Relaxed structures from a DFT study of these cases:
- tetrakis(dimethylamido)hafnium adsorbed on a full inhibitor layer of ethanol (bound by EtOH → C2H5O* + ½ H2; 5.7 per nm²) on bare Ru(0001)
- the reaction Hf(NMe2)4 → C8H23HfN4* + H* (by C-H scission; Hf(NMe2)4 = tetrakis(dimethylamido)hafnium) at a full inhibitor layer of ethanol (bound by EtOH → C2H5O* + ½ H2; 5.7 per nm²) on bare Ru(0001)
- the reaction [C2H5O]* + Hf(NMe2)4 → NMe2* + [C2H5O]Hf(NMe2)3 (Hf(NMe2)4 = tetrakis(dimethylamido)hafnium) at a full inhibitor layer of ethanol (bound by EtOH → C2H5O* + ½ H2; 5.7 per nm²) on bare Ru(0001)
- the reaction Hf(NMe2)4 → Hf(NMe2)3* + NMe2* (Hf(NMe2)4 = tetrakis(dimethylamido)hafnium) at a full inhibitor layer of ethanol (bound by EtOH → C2H5O* + ½ H2; 5.7 per nm²) on bare Ru(0001)
- tetrakis(dimethylamido)hafnium adsorbed on a full inhibitor layer of ethanol (bound by EtOH → C2H5O* + ½ H2; 5.7 per nm²), less one molecule per cell, on bare Ru(0001)
- the reaction Hf(NMe2)4 → C8H23HfN4* + H* (by C-H scission; Hf(NMe2)4 = tetrakis(dimethylamido)hafnium) at a full inhibitor layer of ethanol (bound by EtOH → C2H5O* + ½ H2; 5.7 per nm²), less one molecule per cell, on bare Ru(0001)
- the reaction Hf(NMe2)4 → Hf(NMe2)3* + NMe2* (Hf(NMe2)4 = tetrakis(dimethylamido)hafnium) at a full inhibitor layer of ethanol (bound by EtOH → C2H5O* + ½ H2; 5.7 per nm²), less one molecule per cell, on bare Ru(0001)
- the reaction [C2H5O]* + Hf(NMe2)4 → NMe2* + [C2H5O]Hf(NMe2)3 (Hf(NMe2)4 = tetrakis(dimethylamido)hafnium) at a full inhibitor layer of ethanol (bound by EtOH → C2H5O* + ½ H2; 5.7 per nm²), less one molecule per cell, on bare Ru(0001)

They can include metastable forms and reference structures, such as a clean host or a free molecule. Learned potentials proposed many of the starting structures, and made any amorphous part.

A slab (C26H69HfN4O9Ru100), relaxed in r2SCAN+rVV10 with the first 50 atoms held:
209
Lattice="13.485 0 0 -6.7425 11.6784 0 0 0 30" pbc="T T F"
Ru 0 1.557 6
Ru 2.697 1.557 6
Ru 5.394 1.557 6
Ru 8.091 1.557 6
Ru 10.788 1.557 6
Ru -1.349 3.893 6
Ru 1.348 3.893 6
Ru 4.045 3.893 6
Ru 6.742 3.893 6
Ru 9.439 3.893 6
Ru -2.697 6.229 6
Ru 0 6.229 6
Ru 2.697 6.229 6
Ru 5.394 6.229 6
Ru 8.091 6.229 6
Ru -4.046 8.564 6
Ru -1.349 8.564 6
Ru 1.348 8.564 6
Ru 4.045 8.564 6
Ru 6.742 8.564 6
Ru -5.394 10.9 6
Ru -2.697 10.9 6
Ru 0 10.9 6
Ru 2.697 10.9 6
Ru 5.394 10.9 6
Ru 1.348 0.779 8.126
Ru 4.045 0.779 8.126
Ru 6.742 0.779 8.126
Ru 9.439 0.779 8.126
Ru 12.136 0.779 8.126
Ru 0 3.114 8.126
Ru 2.697 3.114 8.126
Ru 5.394 3.114 8.126
Ru 8.091 3.114 8.126
Ru 10.788 3.114 8.126
Ru -1.349 5.45 8.126
Ru 1.348 5.45 8.126
Ru 4.045 5.45 8.126
Ru 6.742 5.45 8.126
Ru 9.439 5.45 8.126
Ru -2.697 7.786 8.126
Ru 0 7.786 8.126
Ru 2.697 7.786 8.126
Ru 5.394 7.786 8.126
Ru 8.091 7.786 8.126
Ru -4.046 10.121 8.126
Ru -1.349 10.121 8.126
Ru 1.348 10.121 8.126
Ru 4.045 10.121 8.126
Ru 6.742 10.121 8.126
Ru 0.017 1.547 10.247
Ru 2.679 1.547 10.246
Ru -1.351 3.906 10.246
Ru 4.054 3.904 10.245
Ru 0.004 6.225 10.221
Ru 8.105 6.239 10.245
Ru -4.052 8.55 10.241
Ru -1.335 8.566 10.247
Ru 6.744 8.561 10.221
Ru -0.01 10.898 10.247
Ru 2.71 10.891 10.24
Ru 10.778 1.55 10.251
Ru 5.401 1.555 10.254
Ru 8.09 1.572 10.26
Ru 1.355 3.898 10.276
Ru 6.744 3.878 10.254
Ru 9.44 3.888 10.252
Ru -2.692 6.216 10.273
Ru 2.701 6.215 10.271
Ru 5.387 6.22 10.274
Ru 1.343 8.563 10.266
Ru 4.051 8.57 10.264
Ru -5.398 10.915 10.284
Ru -2.692 10.907 10.252
Ru 5.389 10.897 10.283
Ru 4.05 0.822 12.299
Ru 6.777 0.754 12.309
Ru 9.394 0.76 12.306
Ru 12.125 0.813 12.296
Ru -0.032 3.093 12.284
Ru 2.748 3.116 12.297
Ru 5.355 3.097 12.311
Ru 10.834 3.088 12.302
Ru 8.108 3.161 12.328
Ru 6.76 5.419 12.293
Ru 9.419 5.424 12.3
Ru -1.325 5.471 12.313
Ru 1.343 5.454 12.323
Ru 4.04 5.466 12.304
Ru -2.723 7.814 12.285
Ru 0.01 7.753 12.303
Ru 2.727 7.769 12.305
Ru 5.413 7.769 12.301
Ru 8.05 7.797 12.301
Ru -4.002 10.106 12.285
Ru -1.387 10.081 12.316
Ru 1.307 10.146 12.28
Ru 6.737 10.078 12.298
Ru 1.344 0.761 12.386
Ru 4.012 10.107 12.371
O -1.33 2.387 13.847
O 4.03 2.374 13.87
O 8.253 4.657 13.928
O 0.009 6.261 13.852
O 6.714 8.507 13.852
O -2.691 9.297 13.862
O 1.337 11.666 13.858
H 3.163 7.948 14.316
O 1.396 0.851 14.371
O 3.866 9.916 14.386
H 1.923 9.218 14.59
C 2.974 8.964 14.828
H -5.211 10.553 14.929
H 6.64 11.209 14.914
H -3.157 6.033 14.99
H 4.158 4.733 15.141
H 6.661 6.242 15.187
C -5.797 11.461 15.158
C 8.037 0.018 15.28
H 8.037 2.154 15.318
C -1.289 2.508 15.262
C 3.935 2.598 15.276
H 5.677 3.852 15.321
C 8.74 4.616 15.267
C 0.087 6.351 15.276
H 5.04 6.914 15.309
C 6.603 8.391 15.27
C -2.606 9.321 15.28
H -1.402 11.087 15.326
H 6.434 1.438 15.39
H 9.427 3.767 15.354
H 2.1 5.628 15.433
H -3.138 11.391 15.385
H 10.205 1.774 15.546
H 2.873 2.606 15.539
H -1.526 3.551 15.516
H 0.872 4.359 15.509
H 8.816 6.76 15.532
H 0.358 7.382 15.529
H 11.443 0.519 15.61
H -0.261 2.296 15.57
C 4.632 3.885 15.645
C 9.463 5.889 15.646
H -1.801 8.641 15.584
H 5.934 9.189 15.609
H 0.68 10.852 15.62
H 2.314 11.538 15.645
C 7.462 1.332 15.744
H -0.912 6.152 15.684
C 6.07 7.032 15.653
H 7.597 8.563 15.7
H -3.55 8.935 15.684
C -2.346 10.732 15.745
H 4.398 1.749 15.789
C 1.107 5.38 15.818
C 11.216 1.551 15.893
H 7.889 4.434 15.937
C 3.073 8.714 16.326
C 1.067 0.095 16.643
H 2.472 7.848 16.615
H 4.104 8.542 16.633
H 4.597 4.051 16.725
H 9.801 5.835 16.686
H 6.099 6.9 16.739
H 7.479 1.416 16.834
H -2.297 10.787 16.837
H 2.086 0.394 16.894
H 0.392 0.899 16.942
H 1.131 5.425 16.912
H 2.698 9.584 16.868
H 11.239 1.639 16.983
H -0.048 9.205 17.148
H -5.93 10.887 17.233
H 4.9 10.688 17.658
H 3.223 5.444 18.017
H 0.23 7.689 18.025
C -0.053 8.737 18.146
H 4.327 6.788 18.312
H 0.464 11.366 18.347
H 3.426 11.359 18.362
H -1.094 8.77 18.509
C 4.391 10.907 18.609
C 3.676 6.063 18.805
H 6.068 8.84 18.891
N 0.851 9.403 19.05
H 4.994 11.664 19.134
C 0.471 10.782 19.28
H 4.309 5.398 19.416
N 4.209 9.719 19.408
H 1.261 5.155 19.559
N 2.673 6.733 19.601
H -0.534 10.861 19.724
C 5.472 9.113 19.778
Hf 2.528 8.73 19.979
H 1.168 11.269 19.972
C 1.803 5.791 20.275
H 5.314 8.193 20.356
H 6.089 9.785 20.394
H 2.361 5.123 20.948
H 1.056 6.315 20.88
H 0.139 8.637 21.842
N 2.199 9.022 21.974
H 4.186 9.495 22.464
C 0.9 8.869 22.593
C 3.213 9.367 22.946
H 0.584 9.789 23.109
H 0.892 8.061 23.341
H 2.976 10.31 23.463
H 3.321 8.592 23.72

A slab (C26H69HfN4O9Ru100), relaxed in r2SCAN+rVV10 with the first 50 atoms held:
209
Lattice="13.485 0 0 -6.7425 11.6784 0 0 0 30" pbc="T T F"
Ru 0 1.557 6
Ru 2.697 1.557 6
Ru 5.394 1.557 6
Ru 8.091 1.557 6
Ru 10.788 1.557 6
Ru -1.349 3.893 6
Ru 1.348 3.893 6
Ru 4.045 3.893 6
Ru 6.742 3.893 6
Ru 9.439 3.893 6
Ru -2.697 6.229 6
Ru 0 6.229 6
Ru 2.697 6.229 6
Ru 5.394 6.229 6
Ru 8.091 6.229 6
Ru -4.046 8.564 6
Ru -1.349 8.564 6
Ru 1.348 8.564 6
Ru 4.045 8.564 6
Ru 6.742 8.564 6
Ru -5.394 10.9 6
Ru -2.697 10.9 6
Ru 0 10.9 6
Ru 2.697 10.9 6
Ru 5.394 10.9 6
Ru 1.348 0.779 8.126
Ru 4.045 0.779 8.126
Ru 6.742 0.779 8.126
Ru 9.439 0.779 8.126
Ru 12.136 0.779 8.126
Ru 0 3.114 8.126
Ru 2.697 3.114 8.126
Ru 5.394 3.114 8.126
Ru 8.091 3.114 8.126
Ru 10.788 3.114 8.126
Ru -1.349 5.45 8.126
Ru 1.348 5.45 8.126
Ru 4.045 5.45 8.126
Ru 6.742 5.45 8.126
Ru 9.439 5.45 8.126
Ru -2.697 7.786 8.126
Ru 0 7.786 8.126
Ru 2.697 7.786 8.126
Ru 5.394 7.786 8.126
Ru 8.091 7.786 8.126
Ru -4.046 10.121 8.126
Ru -1.349 10.121 8.126
Ru 1.348 10.121 8.126
Ru 4.045 10.121 8.126
Ru 6.742 10.121 8.126
Ru 0.017 1.547 10.246
Ru 2.679 1.547 10.246
Ru -1.351 3.907 10.246
Ru 4.055 3.904 10.242
Ru 0.004 6.226 10.221
Ru 8.105 6.24 10.245
Ru -4.053 8.55 10.24
Ru -1.335 8.567 10.246
Ru 6.744 8.561 10.22
Ru -0.01 10.898 10.247
Ru 2.71 10.892 10.242
Ru 10.777 1.55 10.251
Ru 5.401 1.555 10.253
Ru 8.09 1.571 10.26
Ru 1.355 3.898 10.275
Ru 6.744 3.877 10.253
Ru 9.44 3.887 10.251
Ru -2.692 6.216 10.272
Ru 2.702 6.216 10.27
Ru 5.387 6.221 10.274
Ru 1.343 8.564 10.266
Ru 4.05 8.57 10.266
Ru -5.399 10.916 10.284
Ru -2.691 10.907 10.251
Ru 5.388 10.895 10.283
Ru 4.05 0.822 12.298
Ru 6.777 0.753 12.309
Ru 9.395 0.762 12.306
Ru 12.125 0.814 12.294
Ru -0.032 3.095 12.283
Ru 2.749 3.118 12.295
Ru 5.355 3.097 12.309
Ru 10.836 3.088 12.301
Ru 8.108 3.161 12.327
Ru 6.76 5.418 12.293
Ru 9.419 5.424 12.299
Ru -1.326 5.472 12.312
Ru 1.345 5.455 12.32
Ru 4.039 5.47 12.303
Ru -2.725 7.815 12.282
Ru 0.012 7.756 12.304
Ru 2.728 7.767 12.303
Ru 5.408 7.767 12.304
Ru 8.05 7.797 12.301
Ru -4.003 10.107 12.284
Ru -1.386 10.08 12.316
Ru 1.309 10.145 12.284
Ru 6.738 10.079 12.298
Ru 1.344 0.762 12.385
Ru 4.012 10.106 12.377
O -1.332 2.385 13.844
O 0.013 6.265 13.844
O 4.03 2.37 13.865
O 8.25 4.652 13.926
O 6.713 8.505 13.85
O -2.7 9.291 13.856
O 1.329 11.671 13.862
O 1.404 0.869 14.367
H 3.16 7.991 14.423
O 3.899 9.942 14.39
H 1.953 9.279 14.66
C 3.002 9.019 14.897
H -5.221 10.576 14.949
H 6.639 11.252 14.945
H -3.143 6.011 15.032
H 4.213 4.719 15.179
H 6.634 6.243 15.209
C -5.793 11.494 15.172
C 8.003 0.001 15.283
H 6.382 1.396 15.343
C -1.328 2.485 15.262
C 3.943 2.587 15.274
H 5.714 3.796 15.291
C 8.718 4.621 15.272
H 2.177 5.742 15.288
C 0.133 6.363 15.265
H 5.018 6.933 15.282
C 6.592 8.395 15.27
C -2.641 9.287 15.275
H 7.973 2.139 15.429
H 9.399 3.768 15.379
H -1.396 11.02 15.396
H -3.125 11.366 15.391
H 11.405 0.484 15.533
H 10.167 1.736 15.474
H 2.881 2.624 15.536
H -1.583 3.521 15.525
H 1.026 4.418 15.511
H 8.808 6.769 15.457
H 0.344 7.41 15.512
H -0.305 2.283 15.594
C 4.681 3.848 15.648
C 9.439 5.898 15.643
H -1.856 8.584 15.579
H 5.93 9.202 15.6
H 0.665 10.813 15.599
H -0.839 6.1 15.703
C 6.039 7.044 15.653
H 7.585 8.557 15.705
H -3.6 8.912 15.655
H 2.276 11.546 15.663
C 7.383 1.287 15.765
C 11.168 1.505 15.844
H 4.379 1.72 15.78
C 1.234 5.462 15.765
C -2.364 10.683 15.772
H 7.857 4.453 15.931
C 3.127 8.856 16.406
C 1.095 0.147 16.652
H 4.686 3.991 16.732
H 9.717 5.885 16.701
H 6.037 6.922 16.741
H 4.114 8.5 16.698
H 1.347 5.557 16.85
H 2.38 8.147 16.779
H 2.122 0.433 16.886
H 0.44 0.969 16.948
H 7.317 1.306 16.857
H 11.157 1.554 16.936
H 2.957 9.821 16.889
H -2.358 10.721 16.864
H -5.91 10.953 17.257
H -0.346 8.698 17.382
H 2.41 3.551 17.712
H -0.528 4.593 17.68
H 3.511 5.847 17.69
H -1.338 7.302 17.846
H -2.263 4.42 17.981
C -0.801 8.171 18.237
H -1.156 3.079 18.331
C -1.265 4.174 18.376
H -1.549 8.856 18.669
C 2.331 3.683 18.803
C 3.355 5.856 18.779
H 1.472 9.437 18.894
H 1.465 3.108 19.143
H 3.239 6.902 19.08
N 2.199 5.077 19.174
H 4.276 5.474 19.246
N 0.194 7.775 19.206
H 3.229 3.23 19.25
N -1.062 4.681 19.717
C 0.927 8.923 19.7
Hf 0.53 5.911 19.99
H 0.258 9.664 20.165
H 10.435 4.397 20.381
H 1.659 8.623 20.457
H 11.523 3.036 20.694
C -2.017 4.135 20.654
H -1.826 4.515 21.659
N 0.889 6.159 21.969
H -0.916 7.242 22.038
H 2.729 5.201 22.216
C -0.097 6.931 22.699
C 2.003 5.768 22.801
H 0.337 7.847 23.13
H 2.516 6.642 23.23
H -0.541 6.356 23.525
H 1.679 5.139 23.644

A slab (C26H69HfN4O9Ru100), relaxed in r2SCAN+rVV10 with the first 50 atoms held:
209
Lattice="13.485 0 0 -6.7425 11.6784 0 0 0 30" pbc="T T F"
Ru 0 1.557 6
Ru 2.697 1.557 6
Ru 5.394 1.557 6
Ru 8.091 1.557 6
Ru 10.788 1.557 6
Ru -1.349 3.893 6
Ru 1.348 3.893 6
Ru 4.045 3.893 6
Ru 6.742 3.893 6
Ru 9.439 3.893 6
Ru -2.697 6.229 6
Ru 0 6.229 6
Ru 2.697 6.229 6
Ru 5.394 6.229 6
Ru 8.091 6.229 6
Ru -4.046 8.564 6
Ru -1.349 8.564 6
Ru 1.348 8.564 6
Ru 4.045 8.564 6
Ru 6.742 8.564 6
Ru -5.394 10.9 6
Ru -2.697 10.9 6
Ru 0 10.9 6
Ru 2.697 10.9 6
Ru 5.394 10.9 6
Ru 1.348 0.779 8.126
Ru 4.045 0.779 8.126
Ru 6.742 0.779 8.126
Ru 9.439 0.779 8.126
Ru 12.136 0.779 8.126
Ru 0 3.114 8.126
Ru 2.697 3.114 8.126
Ru 5.394 3.114 8.126
Ru 8.091 3.114 8.126
Ru 10.788 3.114 8.126
Ru -1.349 5.45 8.126
Ru 1.348 5.45 8.126
Ru 4.045 5.45 8.126
Ru 6.742 5.45 8.126
Ru 9.439 5.45 8.126
Ru -2.697 7.786 8.126
Ru 0 7.786 8.126
Ru 2.697 7.786 8.126
Ru 5.394 7.786 8.126
Ru 8.091 7.786 8.126
Ru -4.046 10.121 8.126
Ru -1.349 10.121 8.126
Ru 1.348 10.121 8.126
Ru 4.045 10.121 8.126
Ru 6.742 10.121 8.126
Ru 0.01 1.549 10.239
Ru 8.096 1.556 10.249
Ru 10.774 1.55 10.24
Ru -1.359 3.905 10.234
Ru 4.049 3.891 10.228
Ru 6.726 3.882 10.247
Ru 9.441 3.901 10.247
Ru -0.003 6.228 10.218
Ru 8.1 6.234 10.227
Ru 6.735 8.553 10.224
Ru -0.005 10.894 10.239
Ru 2.714 10.889 10.235
Ru 2.696 1.545 10.27
Ru 5.386 1.565 10.273
Ru 1.355 3.884 10.263
Ru -2.7 6.229 10.267
Ru 2.708 6.228 10.267
Ru 5.375 6.224 10.259
Ru -4.036 8.567 10.282
Ru -1.353 8.558 10.265
Ru 1.346 8.557 10.264
Ru 4.043 8.566 10.265
Ru -5.391 10.913 10.276
Ru -2.68 10.92 10.275
Ru 5.391 10.896 10.279
Ru 9.394 0.744 12.293
Ru 6.797 0.761 12.325
Ru 12.098 0.828 12.278
Ru -0.053 3.097 12.275
Ru 2.725 3.147 12.305
Ru 5.379 3.136 12.329
Ru 8.11 3.101 12.267
Ru 10.822 3.097 12.286
Ru 4.031 5.409 12.323
Ru 6.81 5.414 12.284
Ru 9.391 5.443 12.3
Ru -1.331 5.462 12.287
Ru 1.303 5.467 12.285
Ru 0.006 7.755 12.305
Ru 2.719 7.771 12.3
Ru 5.396 7.76 12.298
Ru 8.046 7.795 12.269
Ru -1.319 10.095 12.312
Ru 1.352 10.132 12.268
Ru 6.737 10.054 12.283
Ru -4.01 10.161 12.33
Ru 4.017 0.731 12.44
Ru 1.293 0.778 12.354
Ru -2.725 7.77 12.354
Ru 4.032 10.104 12.374
H 5.426 1.524 13.327
O -1.377 2.439 13.842
O -0.059 6.171 13.84
O 6.681 8.403 13.858
O 1.423 11.629 13.86
O 3.715 4.091 13.956
O 8.08 5.436 14.004
H -0.694 10.62 14.146
H -3.835 10.695 14.225
O 0.925 0.863 14.308
H 8.508 3.425 14.335
O -2.686 7.58 14.345
O 3.995 10.073 14.384
C -3.184 11.645 14.444
H 3.55 8.079 14.72
H -1.894 9.339 14.673
H -5.9 10.524 14.696
H 6.027 11.346 14.741
H 2.832 0.685 14.822
H 2.248 5.22 14.832
H 2.175 9.174 14.778
C 8.108 4.33 14.87
H -4.196 8.863 14.934
H 8.897 7.148 14.995
C 3.245 9.101 15.047
C -1.36 10.246 14.989
C -6.392 11.462 14.998
C 3.028 4.513 15.135
C -1.396 2.67 15.246
H 1.724 2.805 15.201
H 7.089 4.09 15.185
H 5.086 6.725 15.165
C -3.781 7.868 15.17
C -0.205 6.005 15.251
C 6.466 8.37 15.271
C 1.538 11.65 15.28
H -1.635 3.725 15.406
N -2.23 11.299 15.423
H 6.487 1.097 15.539
H 10.087 1.989 15.469
H 7.937 2.072 15.465
H 0.133 4.995 15.5
H -1.271 6.1 15.474
H 5.752 9.166 15.478
H 2.599 11.676 15.516
H -0.388 2.474 15.62
H 6.718 6.263 15.637
H 11.3 0.732 15.744
H 10.007 4.886 15.689
H 1.649 6.978 15.741
H 0.238 8.041 15.727
H 1.141 10.713 15.677
C 7.537 1.141 15.85
H 3.741 5.056 15.765
C 5.957 7.031 15.75
H 7.409 8.621 15.765
H -0.648 9.946 15.762
C 11.065 1.786 15.905
C 2.412 3.342 15.859
C 0.59 7.044 15.993
H 5.397 3.128 16.055
C 9.015 4.604 16.051
H 3.173 2.635 16.197
C -6.226 11.618 16.497
H 8.618 5.431 16.644
C -3.37 7.853 16.631
C 3.384 9.205 16.564
H 1.864 3.691 16.741
H 9.104 3.728 16.695
H 0.126 0.898 16.843
H 5.67 7.098 16.804
H -2.678 8.672 16.83
H -5.172 11.553 16.776
H 7.61 1.156 16.937
H -2.88 6.915 16.9
H 4.423 9.127 16.881
H 3 10.16 16.927
H 11.017 1.98 16.98
H 6.717 10.826 17.022
C 5.493 3.31 17.127
H 0.476 6.906 17.072
H 2.822 8.405 17.052
H 6.532 3.61 17.336
H -4.242 7.986 17.276
H 4.854 4.168 17.378
Hf 4.785 0.2 17.458
H -1.017 8.918 17.817
N 5.123 2.146 17.894
H 0.71 9.113 18.108
N -0.421 10.874 18.349
C -0.286 9.436 18.44
H 2.375 1.749 18.597
N -3.561 11.484 18.653
H 1.608 11.231 18.819
H 1.212 0.483 19.007
H -3.047 9.473 19.026
C 2.253 0.808 19.137
H 7.263 0.917 19.122
H -4.782 9.813 19.089
C 0.599 11.509 19.162
C 5.097 2.452 19.316
C -3.786 10.22 19.322
H 4.33 3.204 19.55
H -0.419 9.079 19.474
H 6.065 2.851 19.655
H 4.879 1.56 19.911
H 2.4 1.004 20.211
H 0.522 11.203 20.216
H -3.726 10.33 20.416

A slab (C26H69HfN4O9Ru100), relaxed in r2SCAN+rVV10 with the first 50 atoms held:
209
Lattice="13.485 0 0 -6.7425 11.6784 0 0 0 30" pbc="T T F"
Ru 0 1.557 6
Ru 2.697 1.557 6
Ru 5.394 1.557 6
Ru 8.091 1.557 6
Ru 10.788 1.557 6
Ru -1.349 3.893 6
Ru 1.348 3.893 6
Ru 4.045 3.893 6
Ru 6.742 3.893 6
Ru 9.439 3.893 6
Ru -2.697 6.229 6
Ru 0 6.229 6
Ru 2.697 6.229 6
Ru 5.394 6.229 6
Ru 8.091 6.229 6
Ru -4.046 8.564 6
Ru -1.349 8.564 6
Ru 1.348 8.564 6
Ru 4.045 8.564 6
Ru 6.742 8.564 6
Ru -5.394 10.9 6
Ru -2.697 10.9 6
Ru 0 10.9 6
Ru 2.697 10.9 6
Ru 5.394 10.9 6
Ru 1.348 0.779 8.126
Ru 4.045 0.779 8.126
Ru 6.742 0.779 8.126
Ru 9.439 0.779 8.126
Ru 12.136 0.779 8.126
Ru 0 3.114 8.126
Ru 2.697 3.114 8.126
Ru 5.394 3.114 8.126
Ru 8.091 3.114 8.126
Ru 10.788 3.114 8.126
Ru -1.349 5.45 8.126
Ru 1.348 5.45 8.126
Ru 4.045 5.45 8.126
Ru 6.742 5.45 8.126
Ru 9.439 5.45 8.126
Ru -2.697 7.786 8.126
Ru 0 7.786 8.126
Ru 2.697 7.786 8.126
Ru 5.394 7.786 8.126
Ru 8.091 7.786 8.126
Ru -4.046 10.121 8.126
Ru -1.349 10.121 8.126
Ru 1.348 10.121 8.126
Ru 4.045 10.121 8.126
Ru 6.742 10.121 8.126
Ru 0.003 1.566 10.236
Ru 8.094 1.561 10.247
Ru -1.358 3.901 10.238
Ru 4.049 3.892 10.219
Ru 6.728 3.879 10.247
Ru 0.001 6.23 10.214
Ru 8.105 6.237 10.229
Ru 6.739 8.558 10.22
Ru -0.006 10.898 10.244
Ru 2.71 10.894 10.235
Ru 2.705 1.56 10.277
Ru 5.39 1.565 10.277
Ru 10.777 1.555 10.256
Ru 1.357 3.884 10.274
Ru 9.441 3.898 10.252
Ru -2.701 6.228 10.268
Ru 2.705 6.233 10.26
Ru 5.376 6.23 10.251
Ru -4.041 8.565 10.277
Ru -1.353 8.561 10.267
Ru 1.346 8.563 10.264
Ru 4.05 8.572 10.263
Ru -5.397 10.894 10.255
Ru -2.681 10.917 10.265
Ru 5.401 10.89 10.28
Ru 1.312 0.786 12.277
Ru 6.797 0.764 12.324
Ru 9.394 0.756 12.291
Ru 12.133 0.781 12.282
Ru -0.049 3.127 12.313
Ru 2.706 3.134 12.321
Ru 8.106 3.103 12.268
Ru 10.842 3.084 12.298
Ru 6.811 5.428 12.271
Ru 9.385 5.447 12.314
Ru -1.322 5.468 12.276
Ru 1.317 5.471 12.289
Ru 4.043 5.451 12.302
Ru 0.015 7.765 12.306
Ru 2.728 7.771 12.292
Ru 5.39 7.766 12.29
Ru 8.056 7.801 12.273
Ru -3.998 10.148 12.327
Ru -1.322 10.096 12.315
Ru 1.35 10.142 12.275
Ru 3.983 0.714 12.429
Ru 5.361 3.146 12.351
Ru -2.718 7.76 12.355
Ru 4.016 10.106 12.362
Ru 6.75 10.115 12.407
H 5.403 1.52 13.321
O 0.043 0.011 13.839
O 0.012 6.17 13.828
O 6.678 8.408 13.843
O 3.975 4.053 13.851
O 1.405 11.658 13.87
O -1.412 2.744 13.97
O 8.015 5.412 14.032
H -4.048 10.524 14.152
H -0.831 10.757 14.192
O -2.563 7.486 14.335
C -3.418 11.521 14.342
O 4.046 10.134 14.368
H 8.4 3.419 14.459
H -1.886 9.323 14.627
H 2.55 0.513 14.717
H 3.532 8.172 14.727
H 2.204 9.303 14.786
C 7.89 4.309 14.902
H 6.828 4.041 15.005
C -1.486 10.283 14.985
H -2.263 4.243 15.102
H 9.044 7.071 15.07
C 3.269 9.202 15.052
C -1.791 3.261 15.236
C 3.749 4.317 15.235
C 0.038 5.992 15.24
H 4.868 6.919 15.224
H -3.931 8.755 15.227
C 6.785 11.491 15.25
H 0.372 1.911 15.282
H 9.836 2.209 15.327
H 2.084 3.013 15.324
H 3.145 5.228 15.308
H 6.456 6.175 15.34
C -3.572 7.708 15.278
C 6.502 8.313 15.26
C 1.494 11.666 15.289
H 0.454 4.997 15.438
N -2.509 11.211 15.394
H 9.287 0.116 15.549
H 7.654 2.034 15.525
H 1.887 7.038 15.528
H -5.978 10.697 15.464
H 5.785 11.135 15.511
H 6.32 0.901 15.636
H -0.994 6.029 15.589
H 5.88 9.155 15.552
H 3.618 2.237 15.727
H 4.716 4.515 15.707
C 5.857 7.015 15.672
H 0.44 8.044 15.698
H 7.487 8.421 15.724
H 1.189 10.682 15.655
H -0.894 3.407 15.846
H -0.793 10.038 15.797
C 7.373 1.055 15.895
H 11.211 1.288 15.921
C 10.758 2.281 15.903
C 3.029 3.151 15.85
C 0.863 7.058 15.904
C 0.407 1.087 15.99
H 9.551 4.853 16.154
C 8.497 4.607 16.257
H 1.403 1.034 16.426
C 3.427 9.319 16.565
H 5.595 2.849 16.749
H 7.99 5.457 16.717
C -3.036 7.439 16.674
H -0.297 1.299 16.795
H -2.68 6.411 16.765
H 5.755 6.983 16.762
H 10.52 2.585 16.926
H 2.832 3.311 16.913
H 8.401 3.746 16.92
H -2.208 8.114 16.906
H 4.437 9.067 16.889
H 3.216 10.337 16.896
H 7.477 1.058 16.983
H 0.882 6.899 16.986
H 2.734 8.645 17.075
H -4.739 9.648 17.334
H -3.817 7.583 17.427
Hf -2.528 11.534 17.488
H 7.292 10.576 17.729
H 0.3 10.691 17.711
C 5.564 2.803 17.836
H 0.231 8.969 18.1
C -5.191 10.301 18.089
H 6.59 2.951 18.206
H 4.97 3.657 18.197
N 5.022 1.547 18.29
N -4.366 11.469 18.322
C -0.109 9.965 18.42
N -1.554 10.045 18.483
H 0.775 1.024 18.923
H -5.326 9.707 19.006
C 1.765 0.696 19.27
H -1.804 8.109 19.294
H 2.385 1.582 19.406
H 0.353 10.172 19.398
H -3.162 9.213 19.545
C -2.075 9.157 19.497
C 5.148 1.443 19.738
H 4.727 0.504 20.111
H 6.202 1.484 20.054
H 4.621 2.265 20.245
H 1.623 0.218 20.251
H -1.677 9.406 20.494
